Relaxed point defects in GeS2 (P21/c)

Each is one defect in a periodic cell, named by the atoms that it adds and removes. Nearby atoms may have rearranged, and its site needn't be the most stable one. Unless it was free, the lattice is the bulk crystal's, which may come from another functional.

P in place of one S atom (Ge32PS63, charge -1), relaxed in r2SCAN+rVV10:
96
Lattice="6.5525 0 11.4482 6.8857 0 -11.4382 0 16.1225 0" pbc="T T T"
S 7.391 13.438 -10.31
Ge 5.914 8.066 -9.199
Ge 5.686 13.692 -8.898
Ge 8.037 5.769 -8.427
S 5.722 15.724 -7.973
Ge 7.929 16.073 -8.025
S 5.643 12.193 -7.28
S 5.004 8.652 -7.164
S 8.995 14.333 -7.08
S 8.37 1.807 -6.89
S 6.353 5.412 -6.946
S 7.32 10.748 -4.603
S 10.637 10.744 -4.551
S 3.894 10.751 -4.562
S 5.266 14.281 -4.515
S 4.616 1.747 -4.342
S 8.648 7.472 -4.33
S 7.915 3.922 -4.177
Ge 5.7 0.031 -3.388
S 7.901 0.398 -3.432
S 4.538 5.196 -3.294
S 11.262 5.198 -3.299
Ge 9.063 5.585 -3.213
Ge 5.613 10.483 -3.197
Ge 2.337 5.596 -3.122
Ge 8.95 11.146 -3.147
Ge 2.234 11.151 -3.124
Ge 4.561 3.099 -2.574
Ge 11.281 3.099 -2.565
Ge 7.902 2.44 -2.529
Ge 4.459 13.647 -2.522
Ge 11.169 13.649 -2.525
S 2.262 13.269 -2.437
S 8.97 13.258 -2.446
Ge 7.828 8.084 -2.335
S 5.626 8.453 -2.275
S 5.601 11.979 -1.559
S 12.306 12 -1.538
S 8.903 9.807 -1.375
S 4.875 15.531 -1.397
S 11.576 15.534 -1.397
S 2.176 9.863 -1.316
S 8.263 6.212 -1.214
S 2.896 2.704 -1.143
S 6.195 2.692 -1.123
S 9.602 2.727 -1.141
S 1.593 6.231 -1.091
S 3.815 13.418 1.14
S 7.228 13.419 1.141
S 5.178 9.865 1.206
S 11.805 9.944 1.169
S 10.524 13.452 1.164
S 1.89 0.553 1.436
S 8.567 0.601 1.41
S 4.582 6.263 1.395
S 11.143 6.389 1.385
S 1.129 4.053 1.536
S 7.813 4.131 1.588
P 1.238 7.764 1.976
S 7.826 7.663 2.312
S 11.182 2.901 2.425
Ge 5.623 8.002 2.35
Ge 2.277 2.466 2.55
Ge 9.001 2.489 2.537
S 4.488 2.831 2.463
Ge 5.514 13.682 2.534
Ge 2.141 13.012 2.571
Ge 8.866 13.019 2.593
Ge 11.225 5.036 3.121
Ge 4.493 4.936 3.186
Ge 7.845 5.626 3.229
Ge 4.329 10.499 3.178
Ge 11.073 10.501 3.184
S 2.129 10.885 3.214
S 8.87 10.927 3.321
Ge 7.741 16.097 3.395
S 5.537 15.716 3.455
S 5.447 12.179 4.163
S 4.771 8.637 4.327
S 8.816 14.376 4.356
S 8.192 1.836 4.53
S 2.765 5.288 4.523
S 9.551 5.32 4.597
S 6.127 5.38 4.629
S 7.144 10.75 6.882
S 5.094 14.288 6.923
S 4.43 1.749 7.105
S 8.472 7.494 7.227
S 7.737 3.951 7.317
S 7.722 0.408 8.006
Ge 5.523 0.036 8.055
Ge 5.446 10.471 8.293
Ge 7.731 2.441 8.932
Ge 7.67 8.094 9.236
S 5.46 8.46 9.254
S 6.017 2.69 10.332

P in place of one S atom (Ge32PS63, charge +1), loosely relaxed in r2SCAN+rVV10:
96
Lattice="6.5525 0 11.4482 6.8857 0 -11.4382 0 16.1225 0" pbc="T T T"
S 7.428 13.632 -10.057
S 8.038 7.674 -9.012
Ge 5.838 8.047 -9.012
Ge 5.471 13.661 -8.763
Ge 7.761 15.581 -8.763
Ge 7.965 5.576 -8.242
S 5.651 15.801 -8.112
S 8.999 14.62 -7.155
S 5.563 12.209 -7.138
S 4.943 8.628 -7.03
S 9.024 2.76 -6.905
S 6.227 5.365 -6.854
S 3.904 10.749 -4.531
S 7.317 10.757 -4.536
S 10.631 10.794 -4.51
S 5.259 14.282 -4.489
S 4.603 1.732 -4.34
S 8.638 7.466 -4.296
S 7.847 3.961 -4.102
S 7.902 0.394 -3.458
Ge 5.701 0.033 -3.37
S 4.552 5.206 -3.332
S 11.258 5.19 -3.294
Ge 2.352 5.593 -3.233
Ge 9.066 5.59 -3.164
Ge 5.604 10.474 -3.139
Ge 2.228 11.155 -3.115
Ge 8.95 11.163 -3.085
Ge 4.574 3.11 -2.596
Ge 11.279 3.088 -2.576
Ge 7.903 2.412 -2.516
Ge 11.181 13.646 -2.465
Ge 4.442 13.651 -2.5
S 2.245 13.264 -2.406
Ge 7.831 8.086 -2.293
S 8.981 13.262 -2.345
S 5.629 8.45 -2.209
S 5.573 11.987 -1.519
S 12.349 11.996 -1.5
S 2.188 9.796 -1.359
S 4.873 15.533 -1.376
S 11.629 15.532 -1.353
S 8.922 9.8 -1.334
S 2.869 2.752 -1.198
S 1.555 6.21 -1.232
S 8.291 6.227 -1.164
S 6.184 2.664 -1.132
S 9.612 2.705 -1.143
S 7.197 13.344 1.116
S 10.522 13.274 1.142
S 1.857 0.752 1.213
S 3.777 13.361 1.212
S 8.603 0.563 1.337
S 5.127 9.922 1.322
S 11.962 9.951 1.337
S 0.987 4.186 1.444
S 11.292 6.391 1.395
S 7.85 4.115 1.491
S 4.388 6.397 1.452
S 4.534 2.93 1.931
S 7.777 7.634 2.236
Ge 2.354 2.651 2.314
S 11.196 2.898 2.321
Ge 5.59 8.015 2.396
Ge 9.011 2.462 2.453
Ge 5.534 13.684 2.548
Ge 8.812 12.937 2.569
Ge 2.27 12.962 2.79
Ge 4.504 4.849 3.059
Ge 11.191 4.98 3.114
Ge 7.818 5.593 3.138
Ge 4.396 10.498 3.343
Ge 11.038 10.489 3.298
S 8.833 10.85 3.321
Ge 7.793 16.076 3.331
S 5.583 15.728 3.418
S 2.164 10.9 3.494
S 5.452 12.257 4.248
S 8.882 14.349 4.287
S 4.847 8.617 4.44
S 8.248 1.811 4.462
S 6.11 5.27 4.522
S 9.507 5.322 4.53
P 2.741 4.8 4.628
S 7.144 10.761 6.885
S 5.064 14.269 6.965
S 4.432 1.719 7.112
S 8.475 7.485 7.106
S 7.75 3.938 7.231
S 7.735 0.387 7.962
Ge 5.536 0.02 8.073
Ge 5.453 10.487 8.307
Ge 7.735 2.433 8.852
Ge 7.659 8.083 9.108
S 5.456 8.451 9.201
S 6.043 2.678 10.282

P in place of one S atom (Ge32PS63, atomic moments summing to 0.5 μB), relaxed in r2SCAN+rVV10:
96
Lattice="6.5525 0 11.4482 6.8857 0 -11.4382 0 16.1225 0" pbc="T T T"
S 7.413 13.441 -10.312
S 7.957 7.668 -9.221
Ge 5.762 8.027 -9.134
Ge 5.702 13.688 -8.907
Ge 7.998 5.665 -8.218
S 5.71 15.714 -7.975
Ge 7.908 16.087 -8.049
S 5.693 12.188 -7.276
S 4.958 8.64 -7.129
S 9.013 14.378 -7.1
S 8.33 1.836 -6.92
S 6.254 5.374 -6.857
S 7.327 10.747 -4.592
S 3.913 10.775 -4.577
S 10.632 10.76 -4.561
S 5.249 14.275 -4.526
S 4.597 1.741 -4.358
S 8.667 7.487 -4.305
S 7.966 3.943 -4.196
S 7.897 0.396 -3.5
Ge 5.694 0.027 -3.409
S 4.544 5.196 -3.315
S 11.293 5.206 -3.245
Ge 2.347 5.584 -3.213
Ge 9.093 5.599 -3.19
Ge 5.615 10.488 -3.192
Ge 2.241 11.152 -3.145
Ge 8.957 11.155 -3.138
Ge 7.923 2.423 -2.575
Ge 4.566 3.094 -2.595
Ge 11.301 3.089 -2.559
Ge 4.461 13.646 -2.525
Ge 11.175 13.647 -2.521
S 2.263 13.254 -2.418
S 8.976 13.262 -2.427
Ge 7.822 8.097 -2.315
S 5.619 8.455 -2.275
S 5.61 11.986 -1.557
S 12.32 11.988 -1.547
S 2.205 9.801 -1.38
S 8.902 9.819 -1.362
S 4.892 15.532 -1.408
S 11.595 15.531 -1.399
S 2.905 2.708 -1.152
S 6.22 2.701 -1.167
S 9.607 2.699 -1.162
S 1.554 6.212 -1.212
S 8.262 6.217 -1.204
S 7.242 13.406 1.142
S 5.145 9.877 1.199
S 11.871 9.906 1.202
S 3.838 13.381 1.153
S 10.552 13.409 1.153
S 1.835 0.593 1.395
S 8.55 0.578 1.392
S 4.558 6.259 1.361
S 11.223 6.311 1.368
S 7.836 4.127 1.534
S 1.121 4.152 1.58
S 7.81 7.67 2.265
Ge 5.603 7.995 2.3
S 11.179 2.848 2.409
Ge 2.25 2.475 2.521
Ge 8.979 2.468 2.507
S 4.451 2.846 2.506
Ge 5.537 13.655 2.55
Ge 2.156 13.021 2.576
Ge 8.884 13.02 2.586
Ge 11.198 4.955 3.131
Ge 4.475 4.967 3.189
Ge 7.84 5.627 3.166
Ge 4.338 10.497 3.194
Ge 11.093 10.529 3.207
S 2.148 10.915 3.296
S 8.897 10.921 3.315
Ge 7.74 16.085 3.39
S 5.543 15.687 3.473
S 5.503 12.143 4.174
S 4.74 8.587 4.298
S 8.844 14.377 4.345
S 8.173 1.84 4.504
S 9.53 5.335 4.56
S 6.163 5.36 4.588
P 2.852 5.562 4.71
S 7.157 10.751 6.856
S 5.089 14.278 6.921
S 4.457 1.753 7.101
S 8.474 7.469 7.118
S 7.757 3.913 7.278
Ge 5.536 0.024 8.048
S 7.738 0.389 7.991
Ge 5.452 10.486 8.262
Ge 7.75 2.419 8.915
Ge 7.665 8.085 9.116
S 5.463 8.458 9.19
S 6.046 2.674 10.327

P in place of one S atom (Ge32PS63, charge +3), loosely relaxed in r2SCAN+rVV10:
96
Lattice="6.5525 0 11.4482 6.8857 0 -11.4382 0 16.1225 0" pbc="T T T"
S 7.462 13.558 -10.27
S 8.06 7.802 -9.264
Ge 5.835 8.11 -9.152
Ge 5.691 13.797 -8.908
Ge 8.167 5.862 -8.215
Ge 7.845 0.048 -7.95
S 5.654 15.804 -7.949
S 5.762 12.273 -7.297
S 5.038 8.717 -7.151
S 6.478 5.469 -6.868
S 8.931 14.448 -6.948
S 8.29 1.907 -6.821
S 10.496 5.131 -5.113
S 7.968 7.658 -4.72
S 10.62 10.92 -4.651
S 7.184 10.817 -4.575
S 3.863 10.711 -4.454
S 5.193 14.274 -4.384
S 7.365 3.841 -4.25
S 4.537 1.747 -4.174
Ge 8.586 5.676 -3.922
S 7.821 0.426 -3.314
Ge 8.905 11.213 -3.25
Ge 5.611 0.014 -3.242
S 4.411 5.231 -3.064
Ge 2.204 5.567 -3.073
Ge 5.563 10.457 -3.067
Ge 2.19 11.118 -3.036
Ge 11.047 13.652 -2.675
Ge 7.731 2.493 -2.51
Ge 7.838 8.138 -2.516
S 8.866 13.35 -2.549
Ge 4.485 3.115 -2.408
Ge 4.416 13.616 -2.387
S 2.227 13.208 -2.264
Ge 11.186 1.809 -2.121
S 5.668 8.449 -2.075
S 8.722 6.219 -1.761
S 12.18 12.097 -1.555
S 11.74 15.61 -1.578
S 9.006 9.793 -1.55
S 5.594 11.957 -1.436
S 2.07 9.755 -1.292
S 9.542 2.941 -1.245
S 4.83 15.49 -1.242
S 1.282 6.202 -1.137
S 2.808 2.584 -1.035
S 6.154 2.747 -0.973
S 10.591 13.509 1.106
S 5.027 9.591 1.194
S 11.936 9.972 1.167
S 7.264 13.504 1.168
S 4.917 6.033 1.323
S 8.585 0.714 1.377
S 11.356 6.349 1.375
S 3.917 13.109 1.426
S 1.865 0.618 1.52
S 8.12 4.348 1.561
S 1.542 4.308 1.653
Ge 9.13 2.574 2.508
S 11.351 2.888 2.454
Ge 5.512 7.825 2.486
Ge 4.236 11.083 2.605
Ge 8.96 13.085 2.559
Ge 2.33 2.476 2.666
Ge 5.729 13.719 2.739
S 4.566 2.634 2.787
S 7.714 7.844 2.806
Ge 1.984 13.075 2.785
Ge 11.375 5.002 3.137
Ge 4.864 4.77 3.151
Ge 11.177 10.6 3.179
Ge 8.061 5.694 3.331
S 8.984 11 3.303
Ge 7.883 0.059 3.397
S 2.153 10.926 3.365
S 5.656 15.73 3.618
S 5.665 11.943 4.095
S 8.932 14.431 4.331
S 4.148 7.918 4.37
S 8.338 1.92 4.51
P 3.335 6.014 4.482
S 6.436 5.041 4.673
S 9.796 5.411 4.661
S 5.122 14.112 6.781
S 7.128 10.784 6.92
S 4.515 1.622 7.136
S 8.377 7.427 7.202
S 7.714 3.858 7.369
Ge 5.791 15.978 7.731
S 7.92 0.331 7.897
Ge 5.373 10.547 8.257
Ge 7.721 2.33 8.953
Ge 7.503 8.079 9.159
S 5.307 8.517 9.167
S 6.043 2.556 10.428

P in place of one S atom (Ge32PS63, charge +2, atomic moments summing to 0.6 μB), loosely relaxed in r2SCAN+rVV10:
96
Lattice="6.5525 0 11.4482 6.8857 0 -11.4382 0 16.1225 0" pbc="T T T"
S 7.423 13.633 -10.059
S 8.027 7.667 -9.034
Ge 5.817 8.051 -9.017
Ge 5.466 13.657 -8.766
Ge 7.743 15.57 -8.75
Ge 7.947 5.593 -8.228
S 5.636 15.797 -8.103
S 9 14.614 -7.157
S 5.569 12.205 -7.141
S 4.943 8.626 -7.032
S 9.06 2.774 -6.89
S 6.221 5.354 -6.845
S 3.904 10.747 -4.535
S 7.318 10.753 -4.538
S 10.632 10.789 -4.512
S 5.256 14.28 -4.489
S 4.615 1.735 -4.341
S 8.631 7.473 -4.299
S 7.834 3.974 -4.102
S 7.906 0.401 -3.458
Ge 5.703 0.027 -3.369
S 4.553 5.205 -3.354
S 11.265 5.188 -3.318
Ge 2.353 5.597 -3.24
Ge 9.076 5.601 -3.172
Ge 5.604 10.475 -3.144
Ge 2.227 11.158 -3.121
Ge 8.953 11.162 -3.09
Ge 4.574 3.111 -2.598
Ge 11.282 3.09 -2.576
Ge 7.905 2.416 -2.512
Ge 11.18 13.645 -2.461
Ge 4.441 13.651 -2.498
S 2.245 13.263 -2.4
Ge 7.829 8.088 -2.292
S 8.981 13.256 -2.333
S 5.628 8.454 -2.196
S 5.571 11.982 -1.517
S 12.349 11.993 -1.497
S 2.188 9.8 -1.361
S 4.882 15.532 -1.372
S 8.917 9.801 -1.331
S 11.636 15.529 -1.348
S 2.871 2.757 -1.196
S 1.577 6.216 -1.231
S 8.301 6.224 -1.168
S 6.184 2.678 -1.131
S 9.615 2.719 -1.143
S 7.195 13.341 1.114
S 10.519 13.267 1.142
S 1.845 0.751 1.226
S 3.773 13.363 1.209
S 8.602 0.559 1.338
S 5.112 9.92 1.31
S 11.949 9.949 1.331
S 4.403 6.391 1.439
S 11.302 6.373 1.389
S 7.856 4.111 1.49
S 1.012 4.201 1.455
S 4.534 2.939 1.943
S 7.779 7.631 2.221
Ge 2.355 2.637 2.316
S 11.2 2.889 2.328
Ge 5.595 8.026 2.388
Ge 9.011 2.453 2.456
Ge 5.531 13.683 2.543
Ge 8.809 12.929 2.568
Ge 2.266 12.958 2.784
Ge 4.511 4.872 3.065
Ge 11.182 4.97 3.115
Ge 7.821 5.594 3.133
Ge 4.388 10.502 3.337
Ge 11.033 10.493 3.299
S 8.828 10.843 3.33
Ge 7.792 16.069 3.334
S 5.581 15.728 3.419
S 2.158 10.897 3.497
S 5.456 12.252 4.242
S 8.878 14.342 4.286
S 4.844 8.615 4.43
S 8.248 1.807 4.463
S 6.118 5.266 4.529
S 9.506 5.334 4.534
P 2.746 4.818 4.632
S 7.143 10.757 6.882
S 5.06 14.265 6.966
S 4.445 1.72 7.114
S 8.465 7.486 7.102
S 7.75 3.939 7.231
S 7.737 0.389 7.965
Ge 5.539 0.012 8.077
Ge 5.453 10.487 8.307
Ge 7.735 2.433 8.855
Ge 7.659 8.089 9.109
S 5.457 8.451 9.213
S 6.046 2.689 10.288
